Relaxed structures: GaW on amorphous HfO2

The learned potential PET-MAD made the oxide and the electrode by melting and quenching. DFT then relaxed the atoms toward forces of 0.1 eV/Å.

A periodic stack of oxide and electrode (Ga35Hf42O84W35), relaxed in r2SCAN:
196
Lattice="10.5 0 0 0 10.5 0 0 0 27.3337" pbc="T T T"
Hf 6.18 4.256 0.005
Hf 1.316 1.644 0.199
O 7.973 5.483 0.613
Hf 0.053 8.813 0.563
Hf 7.935 1.458 0.687
O 9.85 2.331 0.697
O 5.94 2.329 0.889
O 1.402 10.286 1.111
O 0.009 4.909 1.348
O 9.167 10.182 1.254
O 1.584 7.828 1.538
O 4.107 9.65 1.739
O 7.018 7.579 1.754
O 6.755 10.481 1.752
O 2.5 5.513 1.852
O 5.805 4.87 1.967
O 1.405 2.44 2.141
O 9.678 7.64 2.064
O 7.952 3.124 2.229
Hf 9.984 3.338 2.641
Hf 8.213 9.02 2.647
Hf 7.521 5.743 2.713
Hf 0.848 6.226 2.694
Hf 2.376 9.279 2.741
O 4.134 1.536 2.946
Hf 5.742 3.03 2.884
Hf 5.375 10.438 3.235
O 9.373 5.211 3.561
O 1.593 0.307 3.821
Hf 2.442 2.399 3.784
O 1.165 4.158 4.023
O 6.446 1.573 4.147
O 4.111 3.69 4.075
O 1.476 7.798 4.104
O 9.455 2.07 4.155
O 6.806 9.372 4.168
O 9.412 9.576 4.247
O 7.735 6.981 4.341
O 4.003 9.219 4.262
O 6.778 4.247 4.414
Hf 10.487 0.591 5.083
Hf 7.742 2.55 5.456
O 1.381 2.107 5.586
Hf 8.868 5.917 5.636
O 5.031 6.334 5.602
Hf 4.81 4.417 5.757
O 0.413 5.971 5.939
Hf 4.533 8.167 5.897
Hf 7.89 9.257 5.862
Hf 0.978 7.936 6.027
O 9.19 3.887 6.055
O 8.43 0.699 6.17
Hf 1.018 4.021 6.158
O 9.283 7.838 6.325
O 2.946 4.314 6.458
O 0.612 9.871 6.609
O 6.089 3.083 6.719
O 6.137 8.922 6.745
O 2.789 7.981 6.778
Ga 5.654 2.559 8.605
Ga 8.645 5.793 8.618
Ga 0.585 10.035 8.573
Ga 0.201 3.788 9.101
Ga 9.697 1.358 9.334
Ga 2.881 3.436 9.324
Ga 3.833 0.907 9.362
Ga 10.483 7.625 9.71
Ga 8.451 9.385 9.936
Ga 7.26 3.978 10.071
Ga 3.036 5.791 10.2
Ga 5.981 9.303 10.265
Ga 5.523 5.692 10.753
W 1.848 9.231 10.796
W 1.676 1.384 11.114
W 9.505 5.615 11.156
Ga 4.405 2.695 11.366
W 9.418 2.91 11.368
Ga 6.84 1.417 11.465
Ga 7.273 7.278 11.584
W 1.448 3.947 11.687
W 3.953 7.946 11.701
W 4.332 0.08 11.911
W 9.751 0.307 11.87
W 1.339 6.713 12.01
W 9.629 8.233 12.326
W 6.998 4.336 12.755
W 3.899 4.848 12.771
W 6.96 9.679 13.098
W 1.701 9.64 13.253
W 2.921 1.997 13.524
Ga 9.555 4.388 13.576
W 5.453 6.816 13.601
W 8.325 1.757 13.659
W 0.402 1.977 13.757
W 5.625 2.302 13.881
W 8.392 6.762 14.027
W 2.997 7.106 14.181
W 1.566 4.68 14.261
W 4.258 9.708 14.331
W 9.448 9.701 14.541
W 0.399 7.35 14.735
W 4.107 4.31 15.277
W 6.763 8.455 15.326
W 1.585 0.448 15.529
Ga 6.575 5.417 15.451
W 6.833 0.705 15.695
W 8.323 3.452 15.737
Ga 4.061 1.493 15.92
W 4.575 7.177 16.224
W 9.672 1.137 16.275
W 1.779 3.07 16.297
W 10.178 5.22 16.344
Ga 2.532 8.68 16.445
Ga 2.277 5.917 16.581
Ga 8.819 7.373 16.595
W 5.971 3.222 16.8
Ga 4.918 9.55 17.198
Ga 0.241 9.284 17.432
Ga 8.14 9.693 17.435
Ga 10.02 3.138 17.987
Ga 7.816 5.078 18.025
Ga 4.839 5.288 18.011
Ga 6.488 7.655 18.093
Ga 7.83 1.936 18.152
Ga 1.264 1.089 18.318
Ga 5.44 1.085 18.305
Ga 3.636 2.929 18.479
Ga 0.418 6.936 18.472
Ga 1.534 4.498 18.706
O 7.573 5.539 19.894
O 3.18 2.443 20.379
O 0.422 6.765 20.519
Hf 7.171 7.448 20.861
O 5.234 7.623 21.099
Hf 2.063 0.786 21.155
O 7.703 1.932 21.224
O 8.847 8.56 21.199
O 2.275 9.141 21.197
O 0.036 0.029 21.293
O 9.583 4.126 21.332
O 4.1 0.3 21.428
O 5.546 3.428 21.401
Hf 7.621 4.046 21.377
Hf 0.754 4.998 21.485
Hf 0.372 8.526 21.549
O 6.649 9.983 21.46
Hf 5.838 1.331 21.932
O 2.856 5.313 21.964
Hf 8.552 0.083 22.097
Hf 3.62 3.474 22.055
Hf 4.205 8.901 22.091
O 1.479 2.86 22.171
O 7.3 6.084 22.345
O 1.908 0.531 23.26
O 9.513 1.492 23.43
O 4.434 2.124 23.353
O 7.652 3.864 23.397
O 0.681 5.902 23.384
O 0.427 8.497 23.541
O 6.981 1.035 23.583
O 3.036 8.014 23.692
O 8.478 9.448 23.746
O 5.203 9.284 23.836
O 4.801 6.08 23.888
Hf 0.746 2.159 23.996
Hf 2.682 5.854 23.951
Hf 6.755 5.581 24.23
O 2.811 3.832 24.328
Hf 8.076 2.42 24.744
Hf 1.833 9.57 24.696
O 6.835 7.628 24.849
Hf 6.939 9.852 24.874
Hf 10.082 7.181 25.011
O 9.938 3.292 25.097
O 6.005 3.679 25.231
Hf 4.693 7.738 25.237
Hf 4.301 2.617 25.366
O 8.546 5.782 25.394
O 0.999 0.834 25.622
O 5.423 0.929 25.706
O 3.115 6.487 25.881
O 0.835 8.499 26.034
O 3.428 9.337 25.988
O 7.997 0.734 26.108
O 0.531 5.917 26.228
O 5.799 6.084 26.421
O 9 8.168 26.546
O 7.919 3.245 26.699
O 5.922 8.926 26.672
O 1.338 3.549 26.829
Hf 9.728 4.398 26.824
O 3.272 1.522 26.949
O 4.105 4.049 26.975
Hf 7.308 7.262 27.052
Hf 4.533 10.444 27.204
Hf 2.447 5.148 27.274

A periodic stack of oxide and electrode (Ga35Hf42O84W35), relaxed in r2SCAN:
196
Lattice="10.5 0 0 0 10.5 0 0 0 27.1134" pbc="T T T"
O 5.946 5.121 0.025
O 9.515 0.229 0.077
O 3.803 3.707 0.191
Hf 2.785 1.91 0.318
O 1.363 6.046 0.26
Hf 6.024 3.024 0.541
Hf 5.341 10.408 0.666
Hf 5.563 7.097 0.781
O 4.087 8.748 0.792
O 7.91 3.726 1.022
O 1.345 8.567 0.956
O 6.848 9.013 0.99
O 3.709 6.274 1.086
O 9.607 5.575 1.196
O 9.443 8.308 1.346
O 4.618 1.734 1.533
O 2.112 0.476 1.694
Hf 10.305 3.746 1.652
Hf 0.021 10.082 1.68
O 1.884 3.134 1.839
O 7.249 6.4 1.777
Hf 0.395 6.948 1.992
O 10.304 1.704 2.224
Hf 3.412 4.622 2.195
O 5.378 4.05 2.264
Hf 7.813 8.323 2.672
O 5.262 10.257 2.726
O 8.688 10.208 2.792
O 5.317 7.668 2.876
Hf 3.709 8.987 2.993
O 7.12 2.104 3.076
O 0.853 5.067 3.064
O 2.078 7.567 3.249
Hf 7.112 4.327 3.26
Hf 1.808 1.577 3.431
O 9.087 3.715 3.557
Hf 5.207 1.694 3.664
O 9.399 7.3 3.663
Hf 8.93 1.456 3.768
O 3.394 2.97 3.823
O 3.938 5.611 3.894
O 0.608 10.32 3.884
O 3.336 0.413 4.226
O 7.116 5.903 4.488
O 7.11 8.598 4.577
O 0.446 2.316 4.742
O 5.818 3.57 4.742
Hf 0.209 4.296 4.942
Hf 5.506 7.053 4.967
O 3.916 8.405 4.97
Hf 2.462 6.881 5.144
O 5.852 0.625 5.246
O 8.76 0.539 5.509
Hf 4.008 4.095 5.529
Hf 8.614 7.002 5.524
O 1.992 4.902 5.575
O 0.964 7.936 5.776
Hf 0.247 9.795 5.856
O 9.545 5.397 6.008
O 4.268 6.046 6.243
Hf 7.239 9.793 6.237
Hf 3.958 0.367 6.255
O 3.883 2.314 6.442
O 9.093 8.723 6.404
O 6.739 7.454 6.663
O 2.071 10.271 6.715
O 5.337 9.651 7.18
Ga 10.386 3.375 8.236
Ga 10.067 0.743 8.488
Ga 7.737 3.457 8.488
W 6.178 7.676 8.701
Ga 2.129 10.178 8.756
Ga 5.277 10.166 9.009
Ga 8.118 9.409 9.067
Ga 5.279 2.795 9.165
Ga 3.715 5.905 9.198
Ga 1.982 7.629 9.299
W 6.175 5.37 9.687
Ga 8.886 5.374 9.819
Ga 7.517 1.355 9.891
W 1.148 4.851 9.963
W 3.72 0.992 10.387
W 1.238 1.746 10.404
Ga 10.352 7.665 10.58
W 4.436 8.111 10.734
W 3.376 3.733 10.789
W 9.479 2.912 10.932
W 7.531 7.435 10.903
W 9.683 10.381 10.983
W 6.44 9.981 11.395
W 1.984 9.421 11.503
Ga 7.23 4.04 11.821
W 2.226 6.341 11.787
W 4.957 5.832 11.993
Ga 5.265 2.102 12.247
W 9.876 5.695 12.31
W 1.064 3.748 12.415
W 7.969 1.467 12.549
W 2.609 1.725 12.741
Ga 8.427 9.135 12.917
W 4.207 10.154 12.885
W 0.023 0.959 13.15
W 0.47 8.212 13.209
W 5.969 8.128 13.261
Ga 7.474 5.985 13.411
W 3.431 4.265 13.772
W 3.254 7.565 13.751
W 9.223 3.752 13.898
W 6.485 0.121 14.279
W 6.549 2.921 14.364
W 2.052 10.201 14.475
W 1.398 5.618 14.598
Ga 5.344 5.856 14.748
W 4.248 1.809 14.838
Ga 9.473 6.735 14.938
W 0.986 2.665 14.984
Ga 8.745 1.5 15.232
W 9.54 9.376 15.193
W 4.377 9.072 15.526
Ga 1.262 8.101 15.909
Ga 7.193 8.43 15.89
Ga 7.575 4.493 16.207
W 3.283 6.458 16.297
W 0.478 0.524 16.434
Ga 3.07 3.748 16.422
Ga 10.002 4.615 16.38
Ga 3.065 0.587 16.807
Ga 5.647 2.524 17.06
Ga 5.761 0.067 17.28
Ga 8.339 10.424 17.343
Ga 5.362 5.006 17.439
Ga 5.525 7.504 17.47
Ga 0.788 2.868 17.793
Ga 1.464 5.321 17.762
Ga 2.888 8.401 18.04
Ga 9.879 0.978 18.929
Ga 1.673 10.399 18.873
O 9.902 6.38 20.186
O 2.37 1.081 20.263
O 6.765 4.941 20.271
O 7.233 8.188 20.69
Hf 7.986 6.42 20.819
Hf 0.862 2.407 20.898
O 5.144 10.346 20.991
O 1.442 4.288 21.108
O 4.219 3.114 21.634
Hf 3.782 1.026 21.694
O 9.643 2.439 21.747
Hf 0.562 6.098 21.77
Hf 5.863 4.331 21.904
Hf 6.534 9.408 22.051
O 8.615 10.171 22.165
O 2.637 6.237 22.284
O 9.161 6.142 22.547
O 6.708 6.072 22.59
O 2.681 9.876 22.616
O 1.957 2.14 22.697
O 7.318 3.344 22.769
O 0.716 7.974 22.755
Hf 2.688 4.133 22.877
Hf 8.43 1.526 22.998
O 6.49 0.811 23.064
O 4.946 8.221 23.136
Hf 2.837 7.96 23.365
O 0.643 4.822 23.523
O 4.575 4.864 23.536
Hf 9.695 9.053 23.532
O 7.615 8.459 23.747
O 4.104 1.209 23.811
Hf 8.568 4.707 23.82
O 0.144 0.357 24.046
Hf 2.33 0.431 24.351
Hf 6.247 7.162 24.357
O 9.215 2.871 24.461
O 8.205 0.568 24.97
Hf 5.802 1.018 24.962
O 2.653 3.961 24.995
O 7.02 5.26 24.956
O 2.072 6.683 24.997
O 2.603 9.1 25.159
O 9.618 8.59 25.417
Hf 4.565 4.687 25.545
O 9.465 5.456 25.532
O 5.71 2.992 25.582
Hf 0.959 5.063 25.553
Hf 10.003 1.538 25.731
O 6.011 9.649 25.725
O 4.628 6.844 25.77
O 1.5 1.3 26.014
O 4.058 0.798 26.331
O 7.234 7.367 26.325
Hf 8.044 9.381 26.306
O 0.135 3.322 26.801
Hf 2.615 7.629 26.76
Hf 8.015 5.572 26.996
O 6.738 1.196 27.102

A periodic stack of oxide and electrode (Ga35Hf42O84W35), relaxed in r2SCAN:
196
Lattice="10.5 0 0 0 10.5 0 0 0 27.2156" pbc="T T T"
Hf 1.436 0.732 0.212
O 8.849 0.829 0.387
O 3.126 7.766 0.423
O 7.411 9.271 0.44
O 0.661 9.352 0.432
Hf 4.843 5.922 0.482
O 9.373 7.557 0.649
Hf 7.893 4.013 0.659
O 7.026 5.757 0.786
Hf 4.013 3.027 1.077
O 5.625 1.421 1.155
Hf 1.105 7.517 1.217
O 2.021 3.505 1.624
O 5.443 7.531 1.623
Hf 7.506 7.591 1.56
O 2.705 0.023 1.703
Hf 4.203 9.181 1.737
O 9.759 3.66 1.823
O 0.556 1.025 2.106
O 4.473 4.815 2.125
Hf 9.201 1.656 2.306
O 7.438 2.943 2.359
O 0.764 6.019 2.544
O 0.171 8.528 2.936
O 2.767 8.274 3.04
O 7.848 0.424 3.086
O 4.254 2.463 3.055
Hf 6.075 1.516 3.192
Hf 0.889 4.013 3.307
O 7.408 8.375 3.344
O 7.957 5.905 3.427
Hf 1.326 10.132 3.411
O 5.028 10.118 3.357
Hf 4.38 4.263 4.107
O 9.466 2.538 4.187
O 2.552 5.034 4.241
Hf 10.174 6.941 4.216
O 1.642 2.544 4.445
Hf 8.206 4.141 4.489
O 5.012 6.153 4.535
O 10.145 0.096 4.598
O 6.248 3.292 4.569
Hf 2.967 7.052 4.629
O 10.109 4.945 4.677
Hf 8.102 9.744 4.818
O 2.663 0.076 4.889
Hf 6.865 6.975 4.888
O 6.419 0.795 5.178
O 1.183 7.307 5.327
O 8.823 7.891 5.331
Hf 4.691 9.857 5.403
O 6.419 8.773 5.685
O 3.816 8.213 5.905
Hf 9.741 1.607 6.041
Hf 2.562 1.799 5.986
O 4.07 3.266 5.962
O 7.483 5.409 5.995
Hf 5.805 2.279 6.437
O 8.214 3.004 6.428
O 8.579 0.104 6.667
O 4.364 0.868 6.713
O 0.905 1.753 7.027
Ga 7.701 4.56 7.722
Ga 7.866 10.154 8.458
Ga 4.876 6.273 9.042
Ga 6.125 2.583 9.18
Ga 5.673 8.924 9.225
Ga 9.89 5.525 9.542
Ga 8.142 7.883 9.627
Ga 3.01 0.051 9.708
Ga 0.513 7.777 9.694
Ga 2.623 4.968 9.908
Ga 3.116 8.084 9.936
Ga 8.297 1.296 10.249
W 7.272 5.135 10.154
Ga 0.986 2.987 10.439
W 3.752 2.151 10.968
Ga 4.84 4.666 11.215
Ga 5.178 10.386 11.32
W 9.118 3.728 11.521
W 6.084 7.136 11.459
Ga 10.315 9.385 11.549
W 6.38 2.383 11.74
Ga 0.657 5.391 11.94
W 8.865 6.802 11.948
W 7.582 9.465 12.047
W 3.029 6.685 12.226
Ga 1.482 1.139 12.3
W 2.794 9.37 12.562
W 9.264 1.001 12.713
W 2.819 3.804 12.757
W 7.031 4.893 12.804
Ga 0.704 7.66 13.323
W 3.992 1.154 13.38
W 0.311 3.143 13.463
W 5.024 8.781 13.505
W 6.583 0.632 13.823
W 4.801 6.017 13.814
Ga 7.169 7.303 13.929
W 8.072 3.014 14.19
Ga 5.204 3.391 14.152
W 9.368 5.606 14.25
W 9.083 9.015 14.309
W 1.723 5.388 14.528
W 1.21 10.024 14.748
W 2.855 7.741 15.032
W 9.287 1.034 15.301
W 2.701 2.638 15.28
W 3.957 10.236 15.494
W 6.792 5.139 15.665
W 0.178 7.322 15.935
W 0.08 3.291 16.042
W 5.956 1.807 16.068
Ga 5.356 7.638 16.067
W 4.036 4.988 16.225
Ga 6.942 9.902 16.329
W 8.008 7.526 16.361
W 1.479 1.141 16.894
W 7.967 3.18 16.966
W 1.561 5.316 17.124
Ga 9.816 9.493 17.146
Ga 9.235 5.404 17.207
Ga 2.287 9.145 17.358
Ga 4.032 1.087 17.771
Ga 9.525 1.334 17.99
Ga 2.997 3.295 18.037
Ga 5.634 3.723 18.023
Ga 3.58 6.919 18.037
Ga 6.234 6.269 18.259
Ga 0.937 7.38 18.547
Ga 0.429 3.348 18.674
Ga 8.303 3.25 19.449
O 1.23 0.418 20.517
Hf 1.614 5.173 20.546
O 3.415 5.85 20.455
O 0.521 7.063 20.487
O 4.414 0.733 20.754
O 7.813 2.873 21.195
Hf 5.221 5.853 21.198
O 9.17 8.852 21.248
Hf 0.678 9.174 21.239
O 1.846 3.232 21.337
O 5.192 3.808 21.37
O 5.237 7.934 21.363
Hf 2.584 1.322 21.564
Hf 5.873 2.032 21.715
O 10.05 4.759 21.759
O 7.391 5.849 22.042
O 6.682 0.03 22.14
Hf 9.434 6.831 22.11
Hf 4.772 9.566 22.207
O 2.583 9.681 22.416
O 2.058 5.346 22.786
Hf 8.156 4.112 22.854
O 0.531 7.84 22.861
Hf 8.377 9.843 22.92
O 10.384 10.294 22.98
O 4.349 1.262 23.061
Hf 0.875 3.726 23.166
O 4.769 5.989 23.219
O 7.984 8.006 23.31
O 1.824 1.901 23.515
O 6.82 2.612 23.46
O 9.576 2.918 23.905
O 9.452 5.758 23.895
O 5.22 8.761 24.108
Hf 6.468 6.894 24.162
Hf 1.125 9.217 24.275
O 7.04 4.92 24.542
Hf 3.146 5.582 24.452
O 4.079 3.627 24.642
Hf 3.404 1.642 24.788
O 2.481 7.55 24.758
O 1.491 4.297 25.035
O 8.171 0.06 25.13
Hf 5.977 3.335 25.164
O 10.187 8.235 25.297
O 2.732 10.187 25.356
O 5.355 1.369 25.504
Hf 9.386 1.813 25.59
O 0.212 0.225 25.662
O 4.909 6.643 25.726
Hf 3.966 8.54 25.722
Hf 9.419 6.375 25.786
O 7.653 7.268 25.78
O 7.574 2.536 26.373
O 9.362 4.51 26.587
Hf 9.287 9.366 26.723
O 2.994 1.969 26.835
O 0.379 2.398 26.803
Hf 6.568 0.505 26.862
O 0.782 6.243 26.904
O 3.184 4.877 26.985
Hf 1.181 4.278 27.077
O 4.937 9.692 27.09
O 5.606 3.928 27.164

A periodic stack of oxide and electrode (Ga35Hf42O84W35), relaxed in r2SCAN:
196
Lattice="10.5 0 0 0 10.5 0 0 0 27.1472" pbc="T T T"
Hf 6.346 1.287 0.14
Hf 3.899 8.704 0.221
Hf 8.892 9.084 0.222
O 10.475 7.754 0.548
Hf 6.407 6.355 0.596
O 2.523 10.321 0.731
O 2.329 4.982 1.124
O 4.832 5.011 1.094
O 5.089 10.251 1.128
O 7.718 0.065 1.284
O 2.493 7.569 1.309
O 7.481 7.96 1.339
O 10.331 4.556 1.471
O 7.771 5.046 1.541
O 0.523 1.938 1.598
O 3.433 2.631 1.717
O 4.951 7.695 1.828
O 6.238 2.277 1.907
O 10.105 9.876 1.886
Hf 1.517 3.555 2.397
Hf 3.403 0.524 2.471
Hf 9.094 1.047 2.486
Hf 0.76 8.251 2.529
Hf 3.652 6.298 2.63
Hf 6.414 9.308 2.582
Hf 5.067 3.497 2.831
Hf 9.007 5.048 3.068
O 9.689 6.962 3.155
O 2.148 9.66 3.233
O 8.872 2.979 3.393
O 5.587 5.371 3.41
O 1.727 6.545 3.357
O 4.854 10.255 3.644
O 3.059 4.252 3.771
O 7.861 10.395 3.757
O 2.413 1.628 3.885
O 10.146 0.973 4.231
O 0.469 4.245 4.188
O 6.217 8.182 4.246
O 0.233 8.807 4.519
O 5.101 2.62 4.631
O 3.836 6.647 4.709
O 8.092 5.811 4.79
Hf 1.38 10.467 5.063
Hf 10.009 2.68 5.2
Hf 2.048 5.724 5.177
Hf 5.993 6.271 5.193
Hf 9.507 7.341 5.207
Hf 3.173 2.713 5.56
Hf 5.018 9.44 5.556
Hf 8.338 10.448 5.738
O 3.144 10.049 5.873
O 1.261 2.074 6.016
O 8.258 2.159 6.033
O 0.491 6.44 6.105
O 8.275 8.538 6.138
O 6.342 0.302 6.158
O 5.995 4.564 6.246
Hf 6.258 2.646 6.502
O 10.287 10.445 6.491
O 2.681 4.397 6.63
O 5.321 7.681 6.584
O 4.332 2.106 7.05
Ga 10.46 10.48 8.323
Ga 5.063 7.814 8.458
Ga 2.649 4.266 8.63
Ga 3.789 1.258 8.879
Ga 8.964 5.794 9.1
Ga 7.584 3.381 9.151
Ga 2.761 8.107 9.216
Ga 8.102 0.502 9.275
Ga 5.715 10.044 9.258
Ga 0.172 8.183 9.382
Ga 6.349 6.025 9.502
Ga 7.936 8.201 9.667
Ga 0 1.936 9.821
Ga 4.803 3.766 9.839
Ga 1.253 5.968 10.068
W 1.815 10.386 10.159
W 5.957 1.7 10.831
W 3.857 6.121 10.778
W 1.736 3.467 11.023
W 9.69 4.242 11.054
W 8.433 1.955 11.492
W 4.268 9.268 11.542
W 9.548 9.548 11.527
Ga 3.404 1.442 11.584
W 6.9 4.634 11.574
W 1.723 8.287 11.744
W 6.963 9.842 11.677
Ga 9.951 6.934 11.829
Ga 6.196 7.297 11.861
W 0.828 0.829 12.339
W 4.407 4.058 12.597
W 1.527 5.315 12.776
W 3.833 7.083 13.151
W 5.224 1.114 13.364
Ga 10.108 2.903 13.376
W 7.124 2.99 13.606
W 9.027 5.375 13.597
W 8.307 8.083 13.615
W 2.883 9.992 13.604
W 8.574 0.524 13.763
W 2.523 2.612 13.833
W 5.989 5.799 14.046
Ga 0.188 9.301 13.989
W 5.943 9.095 14.068
W 1.49 7.061 14.721
W 3.279 5.282 15.133
W 0.829 1.224 15.197
W 4.995 3.273 15.305
W 0.46 4.349 15.251
W 7.793 4.404 15.666
Ga 4.065 7.87 15.712
W 3.937 0.631 15.793
W 6.543 1.206 15.848
Ga 9.493 6.813 15.794
W 8.293 9.615 15.855
W 8.955 2.081 16.03
Ga 7.027 7.292 16.1
Ga 1.876 9.414 16.061
W 2.639 3.07 16.508
Ga 5.51 5.458 16.838
Ga 5.793 9.418 16.899
Ga 1.365 5.478 17.49
Ga 10.228 10.457 17.493
Ga 0.457 7.916 17.562
Ga 0.444 2.53 17.802
Ga 6.987 3.117 17.84
Ga 9.386 4.442 17.807
Ga 2.258 0.713 17.906
Ga 4.746 2.18 17.909
Ga 3.729 4.702 18.395
Hf 1.202 9.321 20.137
O 0.991 7.339 20.465
O 3.064 9.265 20.661
O 9.649 2.874 20.822
O 3.392 3.321 20.961
O 4.893 0.674 21.127
O 1.335 0.829 21.149
O 8.049 5.745 21.079
O 4.613 6.994 21.085
O 9.949 9.576 21.147
O 6.692 8.412 21.234
O 7.996 0.629 21.35
Hf 3.495 5.248 21.318
Hf 4.712 9.075 21.721
Hf 9.939 1.188 21.804
Hf 3.098 1.582 21.775
O 6.854 3.254 21.858
Hf 8.642 4.088 21.985
Hf 6.438 6.473 21.972
Hf 0.533 6.746 22.233
Hf 6.388 1.378 22.253
Hf 8.274 9.2 22.3
O 1.94 5.287 22.537
O 5.011 5.033 22.588
O 9.383 7.62 23.059
O 1.508 8.111 23.135
O 6.392 10.051 23.209
O 3.382 10.498 23.164
O 10.03 5.138 23.326
O 4.67 2.233 23.38
O 9.773 2.549 23.39
O 9.168 0.067 23.594
O 2.121 2.44 23.55
O 7.45 5.061 23.608
O 4.499 8.205 23.574
O 6.995 7.521 23.653
Hf 5.845 3.853 24.015
O 7.128 2.226 24.226
Hf 0.886 3.834 24.291
Hf 2.748 8.901 24.334
Hf 8.603 6.452 24.595
Hf 3.492 1.29 24.868
Hf 6.189 8.915 24.94
Hf 8.805 1.471 25.01
O 1.834 0.045 25.26
O 4.831 4.645 25.484
O 4.358 9.901 25.624
O 2.069 4.867 25.68
O 8.212 8.116 25.742
O 10.218 2.96 25.822
O 7.153 0.006 25.881
O 10.095 5.714 25.947
O 2.53 7.722 25.994
O 7.522 5.481 26.239
O 4.829 2.155 26.272
O 2.325 2.364 26.263
O 9.797 0.217 26.441
O 5.451 7.651 26.435
Hf 3.62 3.913 26.821
O 7.963 2.502 26.896
Hf 1.097 0.926 26.968
Hf 1.346 6.376 26.95
Hf 8.986 4.271 27.059
